Relaxed crystal structures

Ba2Fe2O5 (I4/mmm), relaxed in r2SCAN+U:
{"group": "I4/mmm", "cell": {"a": 5.646, "c": 8.249}, "sites": [["Ba", "4c", 0, 0.5, 0], ["Fe", "4e", 0, 0, 0.2232], ["O", "2a", 0, 0, 0], ["O", "8f", 0.25, 0.25, 0.25]]}

LiFeO2 (C2/m), relaxed in r2SCAN+U:
{"group": "C2/m", "cell": {"a": 9.709, "b": 2.959, "c": 5.053, "beta": 101.7}, "sites": [["Fe", "4i", 0.3798, 0, 0.1479], ["Li", "4i", 0.13, 0, 0.38], ["O", "2a", 0, 0, 0], ["O", "2d", 0, 0.5, 0.5], ["O", "4i", 0.7572, 0, 0.231]]}

LiFe2O3 (C2/m), relaxed in r2SCAN+U:
{"group": "C2/m", "cell": {"a": 15.749, "b": 3.021, "c": 5.04, "beta": 112.24}, "sites": [["Fe", "4i", 0.4212, 0, 0.0973], ["Fe", "4i", 0.2542, 0, 0.2672], ["Li", "4i", 0.0822, 0, 0.4157], ["O", "2a", 0, 0, 0], ["O", "2d", 0, 0.5, 0.5], ["O", "4i", 0.8401, 0, 0.1564], ["O", "4i", 0.6629, 0, 0.3191]]}

LiFe2O3 (P-1), relaxed in HSE06:
{"group": "P-1", "cell": {"a": 3.036, "b": 5, "c": 7.71, "alpha": 107.76, "beta": 100.36, "gamma": 90.83}, "sites": [["Li", "2i", 0.0886, 0.7296, 0.1575], ["Fe", "2i", 0.2178, 0.2362, 0.5056], ["Fe", "2i", 0.4337, 0.7581, 0.855], ["O", "1a", 0, 0, 0], ["O", "1e", 0.5, 0.5, 0], ["O", "2i", 0.1614, 0.503, 0.336], ["O", "2i", 0.362, 0.9754, 0.663]]}

LiFe2O3 (P-1), relaxed in r2SCAN+U:
{"group": "P-1", "cell": {"a": 2.972, "b": 5.084, "c": 7.817, "alpha": 106.89, "beta": 100.3, "gamma": 90.84}, "sites": [["Li", "2i", 0.087, 0.7406, 0.1534], ["Fe", "2i", 0.2217, 0.2364, 0.5074], ["Fe", "2i", 0.4277, 0.7416, 0.8462], ["O", "1a", 0, 0, 0], ["O", "1e", 0.5, 0.5, 0], ["O", "2i", 0.1611, 0.5077, 0.3368], ["O", "2i", 0.3647, 0.9714, 0.6618]]}

Ra2Fe2O5 (I4/mmm), relaxed in r2SCAN+U:
{"group": "I4/mmm", "cell": {"a": 5.699, "c": 8.485}, "sites": [["Ra", "4c", 0, 0.5, 0], ["Fe", "4e", 0, 0, 0.2202], ["O", "2a", 0, 0, 0], ["O", "8f", 0.25, 0.25, 0.25]]}
